Relaxed surfaces of RbZr10N8O4 (P2/m)

Miller indices refer to the conventional cell with roughly a = 5.6 Å, b = 3.2 Å, c = 17.5 Å, beta = 96.1°. A slab's termination, or an adsorbate's site, needn't be the most stable one. Unless it was free, the lattice is the bulk crystal's, which may come from another functional.

A (001) slab (16 N, 8 O, 2 Rb and 20 Zr atoms), relaxed in r2SCAN:
46
Lattice="6.4315 0 0 3.1972 5.5804 0 0 0 33.4078" pbc="T T F"
Rb 8.028 4.653 8.078
O 4.822 0.902 10.231
O 3.18 3.736 10.231
O 6.445 3.735 10.23
O 1.605 0.93 10.278
Zr 0.008 0.005 11.349
Zr 3.206 0.004 11.35
Zr 1.598 2.78 11.35
Zr 4.813 2.79 11.273
N 3.224 1.869 12.559
N 6.408 1.869 12.559
N 4.807 4.631 12.559
N 8.023 4.65 12.571
Zr 1.605 0.93 13.996
Zr 4.821 0.933 13.994
Zr 3.206 3.719 13.994
Zr 6.416 3.719 13.994
N 3.208 1.859 15.415
N 6.425 1.859 15.415
N 8.023 4.65 15.417
N 4.807 4.65 15.415
Zr 0 0 16.704
Zr 3.216 0 16.704
Zr 1.599 2.79 16.704
Zr 4.814 2.79 16.704
N 1.606 0.931 17.99
N 4.821 0.93 17.993
N 3.204 3.721 17.993
N 6.421 3.721 17.992
Zr 3.212 1.862 19.414
Zr 6.422 1.862 19.414
Zr 4.808 4.647 19.414
Zr 8.024 4.65 19.412
N 1.606 0.931 20.837
N 4.822 0.95 20.849
N 3.221 3.711 20.849
N 6.404 3.712 20.849
Zr 4.815 2.791 22.135
Zr 8.031 2.801 22.058
Zr 6.423 5.576 22.058
Zr 9.621 5.576 22.059
O 8.024 4.65 23.129
O 3.184 1.845 23.177
O 6.449 1.844 23.177
O 4.806 4.679 23.177
Rb 1.601 0.928 25.33

A (110) slab (32 N, 16 O, 4 Rb and 40 Zr atoms), relaxed in r2SCAN with the first 37 atoms held:
92
Lattice="6.4315 0 0 -1.5139 17.5297 0 0 0 28.25" pbc="T T F"
Zr -0.008 2.617 11.937
Zr 3.212 2.616 11.94
O 0.013 6.404 12.14
O 3.19 6.365 12.115
Zr 3.306 12.005 12.465
Zr 0.079 12.055 12.461
Zr 0.085 17.39 12.732
Zr 3.3 17.39 12.732
Zr 1.604 5.196 13.002
Zr 4.809 5.246 12.998
O 1.67 10.847 13.324
O 4.925 10.886 13.348
Zr 1.692 14.633 13.526
Zr 4.903 14.634 13.523
N -0.011 1.105 13.726
N 3.204 1.108 13.726
N -0.022 3.946 13.862
N 3.215 3.952 13.875
Rb 0.033 8.555 14.125
N 0.088 13.165 14.388
N 3.282 13.159 14.375
N 0.077 16.006 14.524
N 3.294 16.003 14.524
Zr 1.595 2.476 14.727
Zr 4.806 2.478 14.724
O 1.573 6.225 14.902
O 4.828 6.264 14.926
Zr 4.893 11.915 15.248
Zr 1.689 11.865 15.252
Zr 1.683 17.25 15.518
Zr 4.899 17.25 15.518
Zr -0.013 5.056 15.789
Zr 3.192 5.106 15.785
O 0.053 10.707 16.11
O 3.308 10.746 16.135
Zr 0.075 14.493 16.313
Zr 3.286 14.495 16.31
Rb 3.436 7.818 7.563
Zr 1.694 14.999 8.165
Zr 4.909 14.99 8.168
N 0.077 13.519 8.778
N 3.311 13.521 8.782
N 0.085 16.364 8.969
N 3.301 16.365 8.969
O 4.799 6.12 9.216
O 1.645 6.368 9.398
Zr 1.692 12.336 9.659
Zr 4.912 12.295 9.672
Zr 1.693 17.497 10.011
Zr 4.909 17.494 10.018
Zr 3.214 5.36 10.303
Zr 0.001 5.454 10.276
O 0.106 11.114 10.526
O 3.286 11.102 10.52
Zr 0.083 14.812 10.779
Zr 3.301 14.811 10.781
N 1.597 1.21 10.968
N 4.819 1.217 10.965
N 1.579 4.104 11.068
N 4.843 4.108 11.133
Rb 1.783 8.791 11.069
N 1.703 13.318 11.582
N 4.896 13.314 11.576
N 1.692 16.181 11.725
N 4.908 16.176 11.728
N 1.589 0.93 16.527
N 4.806 0.926 16.53
N 1.602 3.777 16.666
N 4.793 3.772 16.657
N 1.674 13.002 17.085
N 4.906 13.007 17.149
N 1.68 15.881 17.284
N 4.9 15.886 17.283
Rb 4.66 8.324 17.36
Zr -0.016 2.278 17.473
Zr 3.195 2.279 17.473
O -0.045 5.974 17.767
O 3.211 5.974 17.775
Zr 0.073 11.643 17.974
Zr 3.285 11.685 17.988
Zr 0.075 17.124 18.229
Zr 3.291 17.122 18.234
Zr 4.806 4.712 18.557
Zr 1.584 4.758 18.55
O 4.891 10.749 18.779
O 1.681 10.978 18.957
N -0.019 0.729 19.278
N 3.196 0.728 19.279
N -0.011 3.571 19.497
N 3.185 3.57 19.493
Zr 1.588 2.097 20.088
Zr 4.804 2.088 20.09

A (10-1) slab (16 N, 8 O, 2 Rb and 20 Zr atoms), relaxed in r2SCAN with the first 19 atoms held:
46
Lattice="3.225 0 0 0 17.9185 0 0 0 28.8352" pbc="T T F"
N 0 3.25 12.14
O 1.612 10.175 12.604
Zr 1.612 1.664 12.735
Rb 0 7.775 13.061
Zr 0 16.734 13.061
Zr 1.612 13.885 13.387
O 1.612 5.374 13.518
N 0 12.299 13.982
Zr 0 4.082 14.215
N 1.612 17.803 14.242
Zr 1.612 10.92 14.649
N 0 15.075 14.6
N 1.612 2.67 14.836
O 0 9.632 15.287
Zr 0 1.071 15.448
Zr 1.612 16.142 15.78
Zr 0 13.293 16.111
O 0 4.733 16.272
N 1.612 11.695 16.723
Zr 1.612 15.123 8.175
N 0 13.561 8.516
Zr 1.612 12.246 9.246
N 0 16.334 9.188
O 0 10.947 9.83
Zr 1.612 17.281 10.406
Zr 0 14.51 10.717
O 0 5.753 10.925
N 1.612 12.894 11.27
N 0 0.438 11.546
Zr 1.612 4.701 11.544
Zr 0 11.437 11.888
N 1.612 15.697 11.871
Zr 1.612 3.465 16.912
N 0 17.18 16.977
Zr 0 10.245 17.253
N 1.612 14.526 17.312
N 0 2.053 17.569
O 1.612 9.139 17.995
Zr 1.612 0.461 18.127
Rb 0 6.673 18.324
Zr 0 15.601 18.442
O 1.612 4.158 19
Zr 0 2.738 19.578
N 1.612 16.569 19.656
N 1.612 1.437 20.318
Zr 0 17.803 20.672

A (100) slab (16 N, 8 O, 2 Rb and 20 Zr atoms), relaxed in r2SCAN with the first 19 atoms held:
46
Lattice="3.225 0 0 0 17.595 0 0 0 27.376" pbc="T T F"
N 1.612 16.214 11.504
Zr 0 5.366 11.767
N 1.612 13.381 11.8
Zr 0 0 12.297
N 1.612 4.214 12.794
Zr 0 12.229 12.827
N 1.612 1.381 13.09
O 0 6.62 13.522
Zr 1.612 14.987 13.487
Zr 0 2.883 13.87
O 1.612 11.216 13.889
N 0 16.493 14.273
Zr 1.612 5.592 14.527
N 0 13.662 14.543
Zr 1.612 0.277 15.065
Rb 0 9.074 15.065
N 0 4.486 15.588
Zr 1.612 12.557 15.603
N 0 1.655 15.858
O 0 5.956 8.101
Zr 1.612 14.548 8.144
N 0 16.009 8.742
Zr 1.612 5.152 9.016
N 0 13.186 8.964
Rb 0 8.516 9.649
Zr 1.612 17.274 9.606
Zr 1.612 12.142 10.015
N 0 3.956 10.053
N 0 1.07 10.332
O 1.612 6.416 10.65
Zr 0 14.74 10.766
Zr 1.612 2.592 11.049
O 0 11.032 11.025
O 1.612 6.885 16.309
Zr 0 15.313 16.316
Zr 1.612 3.137 16.607
O 0 11.528 16.68
N 1.612 16.81 17.049
Zr 0 5.746 17.298
N 1.612 13.921 17.282
Zr 0 0.602 17.757
N 1.612 4.734 18.398
Zr 0 12.686 18.38
N 1.612 1.893 18.616
Zr 0 3.37 19.208
O 1.612 12.148 19.404

A (20-1) slab (32 N, 16 O, 4 Rb and 40 Zr atoms), relaxed in r2SCAN with the first 54 atoms held:
92
Lattice="3.225 0 0 0 35.0764 0 0 0 31.0323" pbc="T T F"
O 0 6.344 12.219
Zr 0 11.992 12.418
Zr 1.612 29.579 12.433
Zr 0 17.374 12.741
Zr 1.612 34.913 12.741
Zr 1.612 5.17 13.049
Zr 0 22.757 13.065
O 1.612 10.824 13.307
O 0 28.405 13.264
Zr 1.612 14.611 13.505
Zr 0 32.15 13.51
N 0 1.072 13.741
N 1.612 18.613 13.743
N 0 3.91 13.922
N 1.612 21.457 13.897
Rb 0 8.523 14.13
N 0 13.136 14.339
N 1.612 30.666 14.363
N 0 15.974 14.519
N 1.612 33.51 14.517
Zr 1.612 2.436 14.755
Zr 0 19.973 14.75
O 1.612 6.223 14.954
O 0 23.718 14.996
Zr 1.612 11.877 15.211
Zr 0 29.367 15.195
Zr 1.612 17.211 15.519
Zr 0 34.749 15.519
Zr 0 5.055 15.842
Zr 1.612 22.544 15.827
O 0 10.703 16.042
O 1.612 28.198 16.084
Zr 0 14.448 16.288
Zr 1.612 31.985 16.282
N 1.612 0.911 16.52
N 0 18.447 16.519
N 1.612 3.755 16.675
N 0 21.285 16.699
Rb 0 25.898 16.908
N 1.612 12.964 17.14
N 0 30.511 17.116
N 1.612 15.808 17.295
N 0 33.349 17.296
Zr 0 2.271 17.527
Zr 1.612 19.81 17.533
O 1.612 23.597 17.731
O 0 6.016 17.774
Zr 0 11.665 17.973
Zr 1.612 29.252 17.988
Zr 0 17.047 18.296
Zr 1.612 34.585 18.296
Zr 1.612 4.842 18.604
Zr 0 22.429 18.62
O 0 28.077 18.819
Zr 1.612 15.021 8.157
N 0 13.534 8.744
N 0 16.371 8.964
O 0 23.879 9.514
Zr 1.612 12.343 9.675
Zr 1.612 17.495 10.022
Zr 1.612 22.949 10.305
O 0 11.174 10.453
Zr 0 14.818 10.766
N 0 18.745 10.969
Zr 1.612 32.338 10.952
N 0 21.623 11.156
Rb 0 26.159 11.362
N 1.612 13.317 11.564
N 0 30.844 11.565
N 1.612 16.168 11.724
N 0 33.734 11.723
Zr 1.612 20.123 11.922
O 1.612 23.956 12.108
O 1.612 10.701 18.874
Zr 0 31.859 19.132
N 0 0.729 19.319
N 1.612 18.249 19.311
N 0 3.568 19.475
Rb 0 8.242 19.485
N 1.612 21.178 19.506
N 1.612 30.318 19.871
Zr 0 19.673 20.088
N 1.612 33.22 20.095
Zr 1.612 2.09 20.274
O 1.612 5.873 20.555
Zr 0 28.914 20.721
Zr 0 34.478 21.017
Zr 0 4.567 21.351
O 1.612 28.183 21.625
N 1.612 0.55 22.067
N 1.612 3.399 22.288
Zr 0 1.924 22.879
